Relaxed structures from a DFT study of the Σ3 (112)[1-10] symmetric tilt grain boundary in bcc W

They can include metastable forms and reference structures, such as a clean host or a free molecule. Learned potentials proposed many of the starting structures, and made any amorphous part.

One form of the boundary (W20), relaxed in r2SCAN:
{"group": "Pmma", "cell": {"a": 26.052, "b": 4.482, "c": 2.744}, "sites": [["W", "2d", 0, 0.5, 0.5], ["W", "2e", 0.25, 0, 0.1744], ["W", "4i", 0.0498, 0, 0.8321], ["W", "4i", 0.1489, 0, 0.5025], ["W", "4j", 0.0991, 0.5, 0.1637], ["W", "4j", 0.1974, 0.5, 0.8338]]}

One form of the boundary (W20), relaxed in r2SCAN:
{"group": "Pmma", "cell": {"a": 26.052, "b": 4.482, "c": 2.744}, "sites": [["W", "2b", 0, 0.5, 0], ["W", "2e", 0.25, 0, 0.6744], ["W", "4i", 0.0498, 0, 0.3321], ["W", "4i", 0.1489, 0, 0.0025], ["W", "4j", 0.0991, 0.5, 0.6637], ["W", "4j", 0.1974, 0.5, 0.3338]]}

The boundary's supercell (W120), relaxed in r2SCAN:
120
Lattice="8.9633 0 0 4.4816 8.2333 0 0 0 26.0521" pbc="T T T"
W 2.241 1.37 0.788
W 6.722 1.37 0.788
W 2.24 4.115 0.788
W 6.722 4.115 0.788
W 6.722 6.859 0.788
W 11.204 6.859 0.788
W 4.481 0.46 2.084
W 8.963 0.46 2.084
W 4.481 3.205 2.084
W 8.963 3.205 2.084
W 4.481 5.949 2.084
W 8.963 5.949 2.085
W 2.24 2.294 3.37
W 6.722 2.294 3.37
W 6.722 5.039 3.37
W 11.204 5.039 3.37
W 6.722 7.783 3.37
W 11.204 7.783 3.37
W 4.481 1.362 4.668
W 8.963 1.362 4.668
W 4.481 4.107 4.668
W 8.963 4.107 4.668
W 4.481 6.851 4.668
W 8.963 6.851 4.668
W 2.24 0.452 5.93
W 6.722 0.452 5.929
W 2.24 3.197 5.929
W 6.722 3.197 5.93
W 6.722 5.941 5.929
W 11.204 5.941 5.929
W 4.481 2.259 7.301
W 8.963 2.259 7.301
W 4.481 5.004 7.301
W 8.963 5.003 7.3
W 4.481 7.748 7.301
W 8.963 7.748 7.301
W 2.241 0.456 8.672
W 6.722 0.455 8.672
W 2.241 3.2 8.672
W 6.722 3.2 8.672
W 6.722 5.944 8.672
W 11.204 5.945 8.672
W 4.482 1.365 9.933
W 8.963 1.365 9.933
W 4.482 4.11 9.933
W 8.963 4.11 9.933
W 4.482 6.854 9.933
W 8.963 6.854 9.933
W 2.241 2.298 11.231
W 6.723 2.298 11.231
W 6.722 5.042 11.231
W 11.204 5.042 11.231
W 6.723 7.787 11.231
W 11.204 7.787 11.231
W 4.482 0.464 12.517
W 8.963 0.464 12.517
W 4.482 3.209 12.517
W 8.963 3.209 12.517
W 4.482 5.953 12.517
W 8.964 5.953 12.517
W 2.241 1.374 13.814
W 6.723 1.374 13.814
W 2.241 4.119 13.814
W 6.723 4.119 13.814
W 6.723 6.863 13.814
W 11.204 6.863 13.814
W 4.482 2.284 15.111
W 8.964 2.284 15.11
W 4.482 5.028 15.11
W 8.964 5.028 15.11
W 4.482 7.773 15.111
W 8.964 7.773 15.111
W 2.241 0.45 16.396
W 6.723 0.45 16.396
W 2.241 3.195 16.396
W 6.723 3.195 16.396
W 6.723 5.939 16.396
W 11.204 5.939 16.396
W 4.482 1.382 17.694
W 8.964 1.382 17.694
W 4.482 4.127 17.694
W 8.964 4.127 17.694
W 4.482 6.871 17.694
W 8.964 6.871 17.694
W 2.241 2.292 18.956
W 6.723 2.292 18.955
W 6.723 5.036 18.956
W 11.204 5.036 18.955
W 6.723 7.781 18.955
W 11.204 7.781 18.956
W 4.482 0.485 20.327
W 8.963 0.485 20.327
W 4.482 3.23 20.327
W 8.964 3.23 20.327
W 4.482 5.974 20.327
W 8.963 5.974 20.327
W 2.241 2.289 21.698
W 6.723 2.289 21.698
W 6.722 5.033 21.698
W 11.204 5.034 21.698
W 6.723 7.778 21.698
W 11.204 7.778 21.698
W 4.482 1.379 22.959
W 8.963 1.379 22.959
W 4.482 4.123 22.959
W 8.963 4.124 22.959
W 4.482 6.868 22.959
W 8.963 6.868 22.959
W 2.241 0.447 24.257
W 6.722 0.447 24.257
W 2.241 3.191 24.257
W 6.722 3.191 24.257
W 6.722 5.935 24.257
W 11.204 5.935 24.257
W 4.481 2.28 25.543
W 8.963 2.28 25.543
W 4.481 5.025 25.543
W 8.963 5.025 25.543
W 4.481 7.769 25.543
W 8.963 7.769 25.543

The cleaved cell (W20), relaxed in r2SCAN:
20
Lattice="4.4816 0 0 0 2.7444 0 0 0 39.0521" pbc="T T F"
W 4.48 2.201 7.36
W 2.239 0.436 8.46
W 4.48 1.388 9.768
W 2.239 2.289 11.052
W 4.48 0.444 12.381
W 2.239 1.349 13.655
W 4.48 2.273 14.956
W 2.239 0.43 16.235
W 4.48 1.358 17.546
W 2.239 2.252 18.802
W 4.48 0.487 20.183
W 2.239 2.33 21.539
W 4.48 1.412 22.816
W 2.239 0.491 24.109
W 4.48 2.313 25.397
W 2.239 1.407 26.674
W 4.48 0.502 28.001
W 2.239 2.344 29.285
W 4.48 1.391 30.597
W 2.239 0.411 31.692
